Relaxed surfaces of AlHfIrMg (F-43m)

Miller indices refer to the conventional cell with roughly a = 6.4 Å. A slab's termination, or an adsorbate's site, needn't be the most stable one. Unless it was free, the lattice is the bulk crystal's, which may come from another functional.

A (110) slab (7 Al, 7 Hf, 7 Ir and 7 Mg atoms), relaxed in r2SCAN:
28
Lattice="4.5161 0 0 0 6.3867 0 0 0 28.5482" pbc="T T F"
Mg 2.258 5.338 6.425
Al 0 0.156 7.502
Hf 0 3.301 7.535
Ir 2.258 1.589 7.711
Hf 2.258 6.224 9.62
Al 2.258 3.188 9.687
Mg 0 1.562 9.795
Ir 0 4.662 9.819
Ir 2.258 1.499 12.006
Hf 0 3.108 12.041
Mg 2.258 4.735 11.98
Al 0 6.323 12.011
Mg 0 1.495 14.274
Al 2.258 3.111 14.274
Ir 0 4.709 14.274
Hf 2.258 6.298 14.274
Ir 2.258 1.499 16.542
Hf 0 3.108 16.507
Al 0 6.323 16.537
Mg 2.258 4.735 16.568
Ir 0 4.662 18.729
Mg 0 1.562 18.754
Al 2.258 3.188 18.861
Hf 2.258 6.224 18.928
Ir 2.258 1.589 20.837
Al 0 0.156 21.047
Hf 0 3.301 21.013
Mg 2.258 5.338 22.123

A (100) slab (10 Al, 10 Hf, 10 Ir and 10 Mg atoms), relaxed in r2SCAN:
40
Lattice="6.3867 0 0 0 6.3867 0 0 0 30.9667" pbc="T T F"
Mg 2.62 3.733 7.671
Hf 3.469 0.366 7.889
Mg 5.972 2.831 7.878
Al 0.521 5.889 7.875
Ir 4.789 4.903 9.126
Ir 1.598 1.509 9.154
Hf 3.343 3.057 10.501
Hf 6.284 0.081 10.625
Al 0.184 3.357 10.611
Al 3.055 6.208 10.679
Mg 1.638 1.624 12.225
Mg 4.778 4.734 12.25
Ir 4.77 1.594 12.325
Ir 1.608 4.768 12.305
Al 0.018 6.368 13.845
Hf 0.011 3.172 13.87
Al 3.189 3.188 13.876
Hf 3.198 6.372 13.87
Ir 1.6 1.579 15.471
Mg 4.804 1.583 15.465
Mg 1.596 4.776 15.473
Ir 4.8 4.772 15.466
Hf 3.201 3.178 17.068
Al 6.382 3.175 17.092
Hf 0.001 6.365 17.068
Al 3.211 6.381 17.061
Ir 4.791 1.574 18.632
Ir 1.629 4.787 18.612
Mg 1.621 1.54 18.687
Mg 4.761 4.818 18.713
Al 6.215 0.164 20.327
Al 3.345 3.015 20.259
Hf 0.115 3.275 20.312
Hf 3.056 6.251 20.437
Ir 1.61 1.71 21.811
Ir 4.801 4.702 21.784
Hf 2.93 3.56 23.048
Al 5.878 2.696 23.063
Mg 0.428 6.024 23.059
Mg 3.779 0.54 23.267

A (111) slab (4 Al, 4 Hf, 4 Ir and 4 Mg atoms), relaxed in r2SCAN with the first 6 atoms held:
16
Lattice="4.5161 0 0 -2.258 3.911 0 0 0 28.8276" pbc="T T F"
Ir 0 0 12.109
Al 0 2.607 13.031
Mg 2.258 1.304 13.953
Hf 0 0 14.875
Ir 0 2.607 15.797
Al 2.258 1.304 16.718
Hf 0 2.607 7.48
Ir 2.258 1.304 8.511
Al 0 0 9.099
Mg 0 2.607 10.239
Hf 2.258 1.304 11.188
Mg 0 0 17.567
Hf 0 2.607 18.615
Ir 2.258 1.304 19.474
Al 0 0 20.209
Mg 0 2.607 21.437

A (331) slab (7 Al, 7 Hf, 7 Ir and 7 Mg atoms), relaxed in r2SCAN with the first 10 atoms held:
28
Lattice="4.5161 0 0 2.258 9.8425 0 0 0 24.8901" pbc="T T F"
Ir 2.258 8.806 10.797
Al 4.516 7.252 11.163
Mg 2.258 5.698 11.529
Hf 4.516 4.144 11.896
Ir 2.258 2.59 12.262
Al 4.516 1.036 12.628
Mg 4.516 9.325 12.995
Hf 2.258 7.77 13.361
Ir 4.516 6.216 13.727
Al 2.258 4.662 14.093
Mg 4.516 8.601 7.448
Hf 4.516 3.26 7.586
Ir 2.258 1.699 8.119
Al 4.516 0.192 8.21
Hf 2.258 6.85 8.955
Ir 4.516 5.185 9.448
Al 2.258 3.759 9.572
Mg 4.516 2.089 10.123
Hf 2.258 0.379 10.323
Mg 4.516 3.148 14.389
Hf 2.258 1.546 14.819
Ir 4.516 0.015 15.206
Al 4.516 8.243 15.424
Hf 4.516 5.273 16.222
Ir 2.258 3.56 16.396
Al 4.516 2.326 16.889
Mg 2.258 7.513 16.861
Mg 2.259 0.455 17.386
